Relaxed surfaces of SrBi2O4 (C2/c)

Miller indices refer to the conventional cell with roughly a = 17.3 Å, b = 11.9 Å, c = 12.7 Å, beta = 125.0°. A slab's termination, or an adsorbate's site, needn't be the most stable one. Unless it was free, the lattice is the bulk crystal's, which may come from another functional.

A (10-1) slab (32 Bi, 64 O and 16 Sr atoms), relaxed in r2SCAN:
112
Lattice="11.9884 0 0 0 14.3033 0 0 0 26.6268" pbc="T T F"
O 3.283 4.091 7.792
O 2.711 11.243 7.792
O 0.78 0.661 8.003
O 5.214 7.813 8.003
Sr 1.268 2.926 8.634
Sr 4.726 10.078 8.634
Bi 10.931 0.105 8.651
Bi 4.842 3.201 8.707
Sr 3.391 6.381 8.658
Bi 7.051 7.257 8.651
Bi 1.153 10.353 8.707
Sr 2.603 13.533 8.658
Bi 8.966 3.433 8.925
Bi 9.017 10.585 8.925
Bi 11.464 6.777 9.001
Bi 6.518 13.929 9.001
O 10.736 2.357 9.111
O 7.246 9.508 9.111
O 5.741 5.263 9.245
O 9.886 5.462 9.229
O 0.253 12.415 9.245
O 8.097 12.614 9.229
O 3.434 1.502 9.324
O 2.56 8.654 9.324
O 1.011 5.247 9.526
O 4.984 12.399 9.526
O 7.817 1.442 9.608
O 10.165 8.594 9.608
O 4.273 3.625 10.738
O 1.721 10.776 10.738
O 6.994 7.07 10.779
O 10.988 14.221 10.779
O 8.633 3.598 10.975
O 9.35 10.75 10.975
O 3.849 6.798 11.084
O 11.781 7.061 11.082
O 2.145 13.949 11.084
O 6.202 14.213 11.082
O 1.35 2.829 11.186
O 4.644 9.98 11.186
Bi 5.486 5.553 11.333
Bi 0.508 12.705 11.333
Bi 3.116 1.719 11.379
Bi 2.878 8.87 11.379
Bi 7.17 1.985 11.567
Bi 1.126 5.106 11.642
Bi 10.812 9.137 11.567
Bi 4.868 12.257 11.642
Sr 9.336 5.899 11.689
Sr 8.646 13.05 11.689
Sr 10.819 2.205 11.768
Sr 7.164 9.357 11.768
O 11.297 4.554 12.413
O 6.685 11.705 12.413
O 8.65 1.077 12.624
O 9.333 8.229 12.624
O 8.65 5.366 14.003
O 9.333 12.517 14.003
O 11.297 1.889 14.214
O 6.685 9.041 14.214
Sr 9.336 0.544 14.937
Sr 10.819 4.238 14.859
Sr 8.646 7.696 14.937
Sr 7.164 11.389 14.859
Bi 1.126 1.337 14.984
Bi 4.868 8.489 14.984
Bi 7.17 4.458 15.059
Bi 10.812 11.609 15.059
Bi 3.116 4.724 15.248
Bi 2.878 11.876 15.248
Bi 5.486 0.89 15.294
Bi 0.508 8.041 15.294
O 1.35 3.614 15.441
O 4.644 10.766 15.441
O 6.202 6.533 15.545
O 2.145 6.797 15.543
O 11.781 13.685 15.545
O 3.849 13.948 15.543
O 8.633 2.844 15.651
O 9.35 9.996 15.651
O 10.988 6.525 15.847
O 6.994 13.676 15.847
O 4.273 2.818 15.888
O 1.721 9.97 15.888
O 7.817 5.001 17.019
O 10.165 12.152 17.019
O 1.011 1.196 17.101
O 4.984 8.347 17.101
O 3.434 4.941 17.303
O 2.56 12.093 17.303
O 9.886 0.981 17.398
O 5.741 1.179 17.382
O 8.097 8.132 17.398
O 0.253 8.331 17.382
O 10.736 4.086 17.515
O 7.246 11.238 17.515
Bi 6.518 6.817 17.625
Bi 11.464 13.969 17.625
Bi 8.966 3.01 17.701
Bi 9.017 10.162 17.701
Bi 4.842 3.241 17.92
Bi 1.153 10.393 17.92
Sr 3.391 0.061 17.968
Sr 1.268 3.517 17.993
Bi 10.931 6.338 17.976
Sr 2.603 7.213 17.968
Sr 4.726 10.669 17.993
Bi 7.051 13.489 17.976
O 0.78 5.782 18.624
O 5.214 12.933 18.624
O 3.283 2.352 18.834
O 2.711 9.504 18.834

A (110) slab (32 Bi, 64 O and 16 Sr atoms), relaxed in r2SCAN:
112
Lattice="10.4893 0 0 4.3565 11.3096 0 0 0 33.0086" pbc="T T F"
Bi 5.852 3.661 7.744
Sr 9.837 2.177 8.213
O 7.8 3.435 8.191
O 5.502 5.608 8.302
O 0.973 0.196 8.39
Bi 2.688 1.236 8.822
Bi 10.955 10.466 8.788
O 8.691 0.109 8.853
O 1.655 2.997 9.022
Bi 3.867 9.794 8.954
O 12.281 8.892 9.347
O 9.623 8.744 9.437
Bi 10.821 7.006 9.629
Bi 7.346 7.698 9.738
O 5.258 3.367 9.788
O 8.816 6.235 9.86
Bi 4.436 5.311 10.251
O 9.772 2.624 10.511
O 6.26 0.037 10.596
Sr 7.846 4.191 10.654
O 2.5 1.195 10.908
O 6.154 6.209 11.015
O 4.126 9.925 11.011
Bi 1.137 2.867 11.353
Sr 8.622 0.647 11.489
O 7.563 8.701 11.512
O 10.997 7.098 11.697
Sr 4.99 1.82 11.796
Sr 9.881 9.404 12.043
O 4.08 4.154 12.219
O 7.25 2.545 12.398
Sr 6.214 10.569 12.409
Bi 13.71 8.419 12.52
O 10.788 1.349 12.832
O 12.393 10.041 12.935
O 8.649 5.03 12.988
O 8.612 11.201 13.215
Sr 6.939 7.08 13.316
O 5.021 8.683 13.481
Bi 10.381 6.025 13.604
O 9.421 7.836 13.968
Bi 7.53 3.455 14.221
Bi 4.078 4.208 14.283
O 2.675 2.349 14.433
O 5.321 2.494 14.498
O 6.133 5.031 14.49
O 13.01 8.278 14.838
Bi 11.03 1.487 14.903
Bi 3.942 0.731 15.038
O 6.203 11.184 15.028
Bi 12.104 10.184 15.127
O 13.884 11.189 15.444
O 9.499 5.879 15.8
O 7.024 7.837 15.796
Sr 4.946 9.182 15.886
Bi 9.009 7.918 16.2
Bi 12.688 7.107 16.809
Sr 6.261 5.843 17.123
O 4.183 7.188 17.212
O 12.198 9.146 17.208
O 7.813 3.835 17.565
Bi 9.593 4.841 17.881
Bi 2.909 2.983 17.97
O 5.004 3.841 17.98
Bi 6.311 2.228 18.106
O 8.687 6.746 18.171
O 1.53 1.221 18.51
O 5.075 9.994 18.519
O 4.176 1.366 18.576
Bi 7.129 10.817 18.725
Bi 9.81 0.26 18.787
O 12.276 7.188 19.04
Bi 11.316 9 19.404
O 6.187 6.342 19.527
Sr 4.268 7.944 19.692
O 2.595 3.824 19.794
O 13.047 9.994 20.02
O 9.303 4.983 20.073
O 6.552 2.366 20.177
Bi 7.987 6.606 20.488
O 10.09 1.17 20.611
Sr 4.993 4.456 20.599
O 7.128 10.871 20.789
Sr 11.816 5.621 20.966
Sr 1.861 1.895 21.213
O 10.699 7.926 21.312
Sr 8.719 3.068 21.52
O 3.645 6.324 21.497
Bi 5.713 0.848 21.655
O 7.082 5.099 21.997
O 5.053 8.816 21.993
O 4.351 2.52 22.101
O 11.08 3.678 22.412
Sr 13.851 10.834 22.355
O 7.568 1.091 22.498
Bi 6.771 9.714 22.758
O 12.881 8.79 23.148
O 1.593 0.348 23.221
Bi 3.861 7.326 23.27
Bi 10.876 8.019 23.379
O 12.074 6.281 23.571
O 9.416 6.132 23.662
O 5.196 0.718 23.986
Bi 7.34 5.231 24.055
Bi 4.163 2.479 24.186
O 8.649 3.606 24.155
Bi 10.742 4.559 24.22
O 5.878 3.519 24.619
O 5.705 9.417 24.706
O 9.54 0.28 24.818
Sr 7.503 1.538 24.796
Bi 0.999 0.054 25.264

A (11-1) slab (32 Bi, 64 O and 16 Sr atoms), relaxed in r2SCAN:
112
Lattice="10.4893 0 0 -2.4944 11.8602 0 0 0 35.116" pbc="T T F"
O 8.693 5.919 7.969
Bi 0.308 6.304 8.428
Bi 7.651 7.146 9.199
O 8.556 2.563 9.356
O -0.857 7.689 9.712
O 1.745 7.764 9.666
O 0.451 4.865 9.867
Bi -0.159 2.61 10.216
Bi 3.935 8.565 10.171
Bi 0.577 9.247 10.64
Sr 7.152 3.599 10.917
O 7.571 6.018 10.897
O 5.4 9.986 11.14
Bi 3.235 4.932 11.378
O 2.628 9.675 11.357
O 4.128 7.054 11.575
O 9.76 0.82 11.725
Sr -0.509 5.977 11.892
O 9.517 3.514 12.015
O 5.091 4.385 12.105
Bi 7.171 10.413 12.121
O 0.215 8.332 12.427
Sr 3.856 11.502 12.477
O 7.055 1.999 12.829
O 2.632 3.076 12.773
O 1.951 5.661 12.915
Bi 2.267 0.784 13.044
Sr 6.219 6.448 12.99
O 4.25 0.513 13.448
Bi 9.027 1.846 13.402
Sr 2.559 8.013 13.49
O 6.868 8.77 13.602
O 6.203 11.354 13.774
O 8.634 6.2 13.944
Sr 5 2.829 14.034
O 3.737 10.025 14.349
Bi 1.662 4.037 14.4
O -0.692 10.982 14.516
Sr -1.106 8.515 14.556
O 1.649 1.76 14.849
O 4.645 7.346 14.894
O 6.258 4.739 15.081
Bi 5.566 9.465 15.122
O 3.45 4.381 15.388
O 1.164 8.554 15.502
Sr 1.793 10.959 15.612
Bi 8.351 5.305 15.747
Bi -1.659 11.84 16.152
Bi 4.934 5.823 16.283
O 5.067 1.346 16.386
O 7.074 6.761 16.645
O 8.431 9.659 16.64
O -0.763 6.859 16.78
Bi 7.103 1.786 17.14
O 2.561 0.149 17.314
Bi 1.434 7.736 17.365
Bi 3.641 2.13 17.751
O 2.513 9.717 17.802
Bi 8.461 8.08 17.976
O 5.837 3.007 18.336
O 7.133 0.207 18.476
O 8.49 3.105 18.471
O 0.007 8.52 18.73
Bi 0.141 4.043 18.833
Bi 4.239 9.886 18.964
Bi 7.213 4.561 19.369
Sr 0.788 10.767 19.504
O 3.911 1.312 19.614
O 1.625 5.485 19.728
Bi 9.998 0.401 19.994
O 9.306 5.127 20.035
O 0.43 2.52 20.222
O 3.426 8.106 20.267
Sr 6.18 1.351 20.56
O 3.272 10.744 20.6
Bi 3.412 5.829 20.716
O -1.157 11.701 20.767
Sr 0.075 7.037 21.082
O 6.93 3.666 21.172
O 6.867 10.372 21.342
O 8.696 1.096 21.514
Sr 2.516 1.853 21.626
Bi 6.537 8.02 21.714
O 0.825 9.353 21.668
Sr 9.344 3.418 22.126
Bi 2.808 9.082 22.072
O 3.124 4.205 22.201
O 2.442 6.79 22.343
O 8.509 7.867 22.287
Sr -1.276 10.224 22.639
O 4.86 1.534 22.689
O -0.016 5.481 23.011
Bi 5.898 11.313 22.995
O 6.047 6.352 23.101
Sr 5.583 3.889 23.224
O 5.804 9.046 23.391
O 0.947 2.812 23.541
Bi 1.839 4.934 23.738
O 2.446 0.191 23.759
O 7.67 11.74 23.976
O 7.993 3.848 24.219
Sr 8.412 6.267 24.199
Bi 4.498 0.619 24.476
Bi 1.14 1.301 24.945
Bi 5.233 7.256 24.9
O 4.624 5.001 25.249
O 3.329 2.102 25.45
O 5.932 2.177 25.404
O 7.008 7.303 25.76
Bi 7.913 2.72 25.917
Bi 4.766 3.562 26.688
O 6.871 3.947 27.147

A (22-1) slab (48 Bi, 96 O and 24 Sr atoms), relaxed in r2SCAN:
168
Lattice="10.4893 0 0 1.8621 20.9847 0 0 0 34.1978" pbc="T T F"
O 8.712 6.974 7.876
Bi 10.809 7.514 8.175
Bi 7.66 8.574 8.539
O 1.751 9.392 8.69
O 9.633 9.3 8.797
Bi 3.903 10.28 8.864
Bi 11.054 11.117 9.045
O 5.371 12.037 9.13
O 2.626 11.793 9.538
Sr 3.763 13.927 9.889
Bi 7.082 12.788 10.005
O 10.954 6.773 10.059
Bi 10.208 15.37 10.06
O 1.66 14.942 10.377
O 8.562 4.4 10.531
O 7.568 8.186 10.537
O 4.124 9.442 10.737
O 10.695 10.94 11.04
O 6.053 14.266 10.973
Bi 10.32 4.795 11.339
Bi 3.213 7.363 11.429
O 9.849 16.865 11.417
Sr 7.143 5.964 11.535
Sr 9.964 8.557 11.488
O 6.875 11.789 11.829
O 9.591 14.197 11.752
Sr 2.543 11.037 12.136
O 3.682 13.245 12.131
O 5.08 7.182 12.3
Sr 6.207 9.397 12.279
O 1.933 8.671 12.511
O 9.483 6.358 12.58
Sr 9.377 11.957 12.91
Sr 1.712 14.557 12.926
Bi 5.528 13.072 13.009
Bi 8.802 15.752 13.043
O 2.695 16.711 13.071
Bi 4.713 17.491 13.216
O 8.604 9.616 13.264
O 9.773 3.772 13.394
O 2.611 6.251 13.409
O 4.692 11.043 13.63
Bi 11.759 18.129 13.599
Bi 8.249 20.309 13.749
O 1.148 12.312 13.78
O 3.477 19.13 13.763
O 6.129 19.284 13.759
O 7.018 5.253 13.915
Bi 4.825 20.969 13.898
O 7.84 1.053 13.997
O 10.527 16.188 14.104
O 5.037 0.805 14.328
O 8.421 13.82 14.309
Bi 8.981 5.346 14.535
Bi 1.642 7.779 14.535
Sr 6.278 2.944 14.562
Bi 2.237 4.249 14.638
Bi 9.613 1.819 14.717
Sr 4.985 6.526 14.699
O 6.24 8.709 14.873
O 4.218 4.195 15.114
O 4.853 16.704 15.138
O 3.435 8.514 15.271
Bi 8.336 9.498 15.279
O 2.541 14.287 15.416
Bi 4.933 10.191 15.533
O 7.047 11.184 15.529
O 9.695 11.323 15.615
O 11.941 18.236 15.637
O 8.483 19.545 15.671
O 8.647 3.388 15.788
Bi 1.428 12.343 15.82
O 2.615 0.022 15.909
O 1.651 5.908 15.851
Bi 8.452 12.955 16.184
Bi 4.276 14.938 16.403
Bi 7.573 17.561 16.356
Sr 3.747 18.653 16.443
Sr 11.309 15.999 16.537
O 9.314 0.959 16.742
O 1.768 3.368 16.669
O 10.492 13.624 16.728
O 6.176 2.395 16.873
Sr 4.991 0.204 16.963
Sr 10.573 19.565 17.235
O 9.388 17.374 17.325
O 5.072 6.145 17.47
O 3.306 16.401 17.529
O 6.25 18.81 17.456
Sr 4.255 3.77 17.66
Sr 1.327 1.116 17.755
Bi 7.991 2.208 17.842
Bi 0.799 4.831 17.795
Bi 7.112 6.814 18.014
O 3.424 13.861 18.346
O 2.46 19.747 18.289
Bi 3.647 7.426 18.378
O 6.916 16.381 18.409
O 7.08 0.224 18.526
O 3.623 1.533 18.561
O 5.869 8.446 18.583
O 8.517 8.585 18.668
Bi 10.631 9.577 18.664
O 2.534 5.482 18.782
Bi 7.228 10.271 18.919
O 1.64 11.255 18.927
O 10.711 3.064 19.06
O 11.346 15.574 19.084
O 9.324 11.06 19.325
Sr 10.579 13.243 19.498
Bi 5.951 17.949 19.481
Bi 2.837 15.52 19.559
Sr 9.286 16.825 19.635
Bi 3.432 11.99 19.663
Bi 6.583 14.423 19.663
O 7.143 5.949 19.889
O 10.527 18.964 19.87
O 5.037 3.581 20.094
O 7.724 18.716 20.201
O 8.546 14.516 20.283
Bi 2.112 19.785 20.3
O 9.435 0.485 20.438
O 1.598 0.639 20.435
O 3.926 7.457 20.418
Bi 9.177 20.444 20.449
Bi 3.805 1.64 20.598
O 10.872 8.726 20.568
O 2.464 13.518 20.789
O 5.791 15.997 20.804
O 6.96 10.153 20.934
Bi 0.361 2.278 20.982
O 2.38 3.057 21.127
Bi 6.762 4.017 21.155
Bi 10.036 6.697 21.189
Sr 3.363 5.212 21.272
Sr 6.187 7.812 21.288
O 6.081 13.411 21.618
O 3.142 11.098 21.687
Sr 9.357 10.372 21.919
O 10.484 12.587 21.897
O 1.392 6.524 22.067
Sr 2.532 8.732 22.062
O 5.973 5.572 22.446
O 8.689 7.98 22.368
Sr 5.6 11.212 22.71
Sr 8.421 13.804 22.663
O 5.715 2.904 22.781
Bi 1.862 12.406 22.769
Bi 5.244 14.973 22.859
O 9.511 5.503 23.224
O 4.869 8.829 23.158
O 0.95 10.327 23.461
O 7.996 11.583 23.661
O 7.001 15.369 23.667
O 3.414 4.827 23.821
Bi 5.356 4.399 24.138
O 4.61 12.996 24.139
Bi 8.482 6.981 24.193
Sr 1.312 5.842 24.308
O 2.448 7.976 24.66
O 10.193 7.732 25.068
Bi 4.51 8.652 25.153
Bi 1.171 9.489 25.334
O 5.931 10.469 25.401
O 3.324 10.377 25.508
Bi 7.904 11.195 25.659
Bi 4.755 12.255 26.023
O 6.852 12.794 26.322
